Relaxed surfaces of SbZn2B3O9 (C2/c)

Miller indices refer to the conventional cell with roughly a = 10.2 Å, b = 4.7 Å, c = 11.9 Å, beta = 98.9°. A slab's termination, or an adsorbate's site, needn't be the most stable one. Unless it was free, the lattice is the bulk crystal's, which may come from another functional.

A (100) slab (18 B, 54 O, 6 Sb and 12 Zn atoms), relaxed in r2SCAN+rVV10:
90
Lattice="4.6857 0 0 0 11.856 0 0 0 28.909" pbc="T T F"
O 4.215 1.227 7.205
O 0.471 7.155 7.205
B 0.079 0.112 7.653
O 3.241 5.837 7.749
B 4.607 6.04 7.653
O 1.445 11.765 7.749
Zn 4.669 2.904 7.959
Zn 0.017 8.832 7.959
O 0.699 4.875 8.083
O 3.986 10.803 8.083
O 2.951 3.331 8.923
O 1.735 9.259 8.923
Sb 2.281 5.206 9.29
Sb 2.404 11.134 9.29
B 2.295 2.199 9.417
B 2.391 8.127 9.417
O 0.968 2.203 9.486
O 3.718 8.131 9.486
O 3.062 1.1 9.795
O 1.624 7.028 9.795
O 3.897 5.483 10.462
O 0.788 11.411 10.462
O 1.336 4.519 10.919
O 3.35 10.447 10.919
B 4.624 4.42 10.992
B 0.062 10.348 10.992
Zn 0.045 1.539 11.134
Zn 4.641 7.467 11.134
O 4.032 3.378 11.587
O 0.653 9.306 11.587
O 1.707 1.797 12.252
O 2.978 7.725 12.252
Zn 2.393 3.61 12.74
Zn 2.293 9.538 12.74
O 3.72 0.657 12.84
B 2.322 0.754 12.804
O 0.966 6.585 12.84
B 2.364 6.682 12.804
O 3.075 5.599 13.331
O 1.611 11.527 13.331
O 0.671 4.088 14.051
O 4.015 10.016 14.051
Sb 0 0 14.454
O 3.285 2.964 14.454
B 4.617 2.964 14.454
Sb 0 5.928 14.454
B 0.068 8.892 14.454
O 1.401 8.892 14.454
O 0.671 1.84 14.858
O 4.015 7.768 14.858
O 3.075 0.329 15.578
O 1.611 6.257 15.578
B 2.322 5.174 16.105
O 3.72 5.271 16.069
B 2.364 11.102 16.105
O 0.966 11.199 16.069
Zn 2.393 2.318 16.169
Zn 2.293 8.246 16.169
O 1.707 4.131 16.657
O 2.978 10.059 16.657
O 4.032 2.55 17.322
O 0.653 8.478 17.322
Zn 0.045 4.389 17.775
Zn 4.641 10.317 17.775
B 4.624 1.508 17.917
B 0.062 7.436 17.917
O 1.336 1.41 17.99
O 3.35 7.338 17.99
O 3.897 0.445 18.447
O 0.788 6.373 18.447
O 3.062 4.828 19.114
O 1.624 10.756 19.114
O 0.968 3.725 19.423
O 3.718 9.653 19.423
B 2.295 3.729 19.492
B 2.391 9.657 19.492
Sb 2.281 0.722 19.619
Sb 2.404 6.65 19.619
O 2.951 2.597 19.986
O 1.735 8.525 19.986
O 0.699 1.053 20.826
O 3.986 6.981 20.826
Zn 4.669 3.024 20.95
Zn 0.017 8.952 20.95
O 3.241 0.091 21.16
O 1.445 6.019 21.16
B 0.079 5.816 21.256
B 4.607 11.744 21.256
O 4.215 4.701 21.704
O 0.471 10.629 21.704

A (001) slab (12 B, 36 O, 4 Sb and 8 Zn atoms), relaxed in r2SCAN+rVV10 with the first 24 atoms held:
60
Lattice="5.6502 0 0 -1.7643 8.5278 0 0 0 25.9949" pbc="T T F"
O 2.906 2.763 10.967
O -0.801 7.027 10.967
B 2.352 1.479 11.061
B 4.294 5.743 11.061
O 5.319 0.895 11.828
O 1.611 5.159 11.828
Zn 4.784 3.018 12.117
Zn 1.077 7.282 12.117
O 2.468 0.752 12.169
O 4.411 5.016 12.169
B 5.208 0.129 12.997
O 0.948 3.181 12.997
B 1.501 4.393 12.997
O 2.891 7.445 12.997
O 3.769 2.734 13.826
O 0.061 6.998 13.826
Zn 2.016 1.705 13.878
Zn 3.959 5.969 13.878
O 0.063 0.715 14.166
O 2.006 4.979 14.166
B 4.394 3.123 14.933
B 0.686 7.387 14.933
O 3.056 0.12 15.028
O -0.651 4.384 15.028
O 1.788 0.932 7.053
Zn 3.031 2.176 7.732
B 0.071 8.31 7.684
O 1.306 7.685 7.91
O 4.754 3.552 7.982
O 2.048 3.663 8.294
O -1.059 7.603 8.275
Zn -0.837 5.46 8.364
O 4.798 1.466 9.004
B -0.453 2.81 9.019
B 1.514 7.03 9.074
O 0.923 5.808 9.268
O 1.726 1.01 9.92
O 3.61 5.296 9.938
Sb 0.055 0.022 10.022
Sb 1.901 4.222 10.065
O 2.233 7.569 10.117
O 0.117 3.317 10.196
O 3.498 6.911 15.807
O 1.513 2.755 15.858
Sb 1.064 4.663 15.929
Sb 4.867 0.35 15.976
O 4.495 2.33 16.062
O 0.753 6.587 16.071
O 1.04 0.687 16.908
O 2.757 4.924 16.909
B 3.447 6.129 16.943
B 1.647 1.942 17.005
O 4.182 0.139 17.693
Zn 3.883 3.338 17.685
O -0.055 4.468 17.694
O 4.188 6.361 18.047
Zn 0.662 8.131 18.034
O 2.374 2.26 18.074
B -0.222 5.775 18.299
O 0.718 6.452 18.908

A (001) slab (12 B, 36 O, 4 Sb and 8 Zn atoms), relaxed in r2SCAN+rVV10:
60
Lattice="4.6857 0 0 0 10.2831 0 0 0 25.9949" pbc="T T F"
O 3.144 1.203 6.994
B 4.186 1.625 7.661
O 1.523 8.153 7.938
O 4.328 3.006 7.963
Zn 2.022 2.027 8.243
O 0.453 0.818 8.326
Zn 4.599 7.217 8.274
O 3.319 5.827 8.354
B 2.129 8.732 8.947
B 0.145 3.635 9.072
O 1.523 3.761 9.085
O 3.541 8.887 9.051
O 2.97 1.169 9.963
Sb 2.575 5.263 9.999
O 0.897 6.308 9.962
O 1.473 9.169 10.128
Sb 4.562 10.272 10.071
O 4.077 3.927 10.184
O 0.869 1.523 10.969
O 3.505 6.712 11.031
B 2.261 1.536 11.115
B 0.213 6.701 11.106
O 1.817 4.536 11.746
O 4.031 9.611 11.879
Zn 4.612 3.086 12.082
Zn 2.439 8.262 12.147
O 2.896 1.954 12.202
O 0.83 7.119 12.205
B 2.485 4.706 12.951
O 3.821 4.668 13.029
B 0.143 9.806 13.043
O 1.478 9.845 12.966
O 0.553 2.276 13.793
Zn 0.096 6.251 13.848
O 3.173 7.394 13.79
Zn 2.269 1.143 13.913
O 1.688 4.902 14.116
O 4.16 9.976 14.249
B 4.604 2.694 14.88
B 2.556 7.812 14.889
O 3.212 2.707 15.026
O 1.162 7.801 14.964
O 1.734 0.303 15.811
Sb 2.219 4.24 15.924
O 3.816 5.343 15.866
O 0.627 3.06 16.032
O 3.24 8.205 16.033
Sb 0.232 9.249 15.995
O 3.866 0.469 16.91
B 2.488 0.594 16.923
O 1.198 5.625 16.944
B 4.472 5.781 17.047
O 0.976 8.686 17.641
O 2.796 3.411 17.669
Zn 2.256 7.295 17.721
Zn 4.364 2.202 17.752
O 1.985 1.224 18.032
O 3.866 6.36 18.057
B 1.843 2.604 18.334
O 0.801 3.027 19.001

A (100) slab (24 B, 72 O, 8 Sb and 16 Zn atoms), relaxed in r2SCAN+rVV10 with the first 40 atoms held:
120
Lattice="4.6857 0 0 0 11.856 0 0 0 33.9893" pbc="T T F"
O 0.677 4.086 14.061
O 4.009 10.014 14.061
Sb 0 0 14.454
O 3.288 2.964 14.454
B 4.62 2.964 14.454
Sb 0 5.928 14.454
B 0.066 8.892 14.454
O 1.398 8.892 14.454
O 0.677 1.842 14.848
O 4.009 7.77 14.848
O 3.074 0.334 15.579
O 1.612 6.262 15.579
B 2.321 5.182 16.116
O 3.719 5.271 16.073
B 2.365 11.11 16.116
O 0.967 11.199 16.073
Zn 2.387 2.337 16.155
Zn 2.298 8.265 16.155
O 1.708 4.15 16.689
O 2.978 10.078 16.689
O 4.051 2.569 17.301
O 0.635 8.497 17.301
Zn 0.045 4.382 17.834
Zn 4.641 10.31 17.834
O 1.376 1.448 17.916
B 4.664 1.537 17.874
O 3.309 7.376 17.916
B 0.022 7.465 17.874
O 3.955 0.457 18.41
O 0.731 6.385 18.41
O 3.02 4.877 19.141
O 1.666 10.805 19.141
Sb 2.343 0.791 19.535
O 0.945 3.755 19.535
B 2.277 3.755 19.535
Sb 2.343 6.719 19.535
B 2.409 9.683 19.535
O 3.74 9.683 19.535
O 3.02 2.633 19.929
O 1.666 8.561 19.929
O 4.216 1.224 7.202
O 0.469 7.152 7.202
B 0.079 0.108 7.652
O 3.241 5.834 7.748
B 4.607 6.036 7.652
O 1.445 11.762 7.748
Zn 4.669 2.901 7.957
Zn 0.017 8.829 7.957
O 0.699 4.871 8.083
O 3.987 10.799 8.083
O 2.952 3.327 8.923
O 1.734 9.255 8.923
Sb 2.282 5.202 9.29
Sb 2.403 11.13 9.29
B 2.295 2.195 9.415
B 2.391 8.123 9.415
O 0.968 2.201 9.485
O 3.718 8.129 9.485
O 3.062 1.097 9.794
O 1.624 7.025 9.794
O 3.898 5.48 10.462
O 0.787 11.408 10.462
O 1.337 4.515 10.918
O 3.349 10.443 10.918
B 4.625 4.418 10.992
B 0.06 10.346 10.992
Zn 0.046 1.536 11.133
Zn 4.64 7.464 11.133
O 4.035 3.376 11.589
O 0.651 9.304 11.589
O 1.709 1.795 12.249
O 2.977 7.723 12.249
Zn 2.394 3.608 12.74
Zn 2.292 9.536 12.74
O 3.72 0.654 12.839
B 2.322 0.751 12.802
O 0.966 6.582 12.839
B 2.364 6.679 12.802
O 3.076 5.597 13.328
O 1.61 11.525 13.328
O 0.733 1.122 20.662
O 3.952 7.05 20.662
O 3.309 0.137 21.15
O 1.377 6.065 21.15
B 0.021 0.04 21.187
Zn 0.051 3.111 21.249
B 4.664 5.968 21.187
Zn 4.634 9.039 21.249
O 4.052 4.924 21.74
O 0.634 10.852 21.74
O 1.692 3.343 22.4
O 2.994 9.271 22.4
Zn 2.389 5.183 22.857
Zn 2.297 11.111 22.857
B 2.282 2.301 22.997
B 2.403 8.229 22.997
O 3.68 2.204 23.071
O 1.006 8.132 23.071
O 1.556 1.239 23.528
O 3.13 7.167 23.528
O 0.719 5.622 24.196
O 3.967 11.55 24.196
O 3.311 4.518 24.504
O 1.375 10.446 24.504
B 4.638 4.524 24.574
B 0.048 10.452 24.574
Sb 4.625 1.517 24.699
Sb 0.06 7.445 24.699
O 0.609 3.392 25.066
O 4.077 9.32 25.066
O 3.042 1.848 25.906
O 1.644 7.776 25.906
Zn 2.326 3.818 26.032
Zn 2.36 9.746 26.032
O 0.898 0.885 26.241
O 3.788 6.813 26.241
B 2.264 0.683 26.337
B 2.421 6.611 26.337
O 1.873 5.495 26.787
O 2.812 11.423 26.787
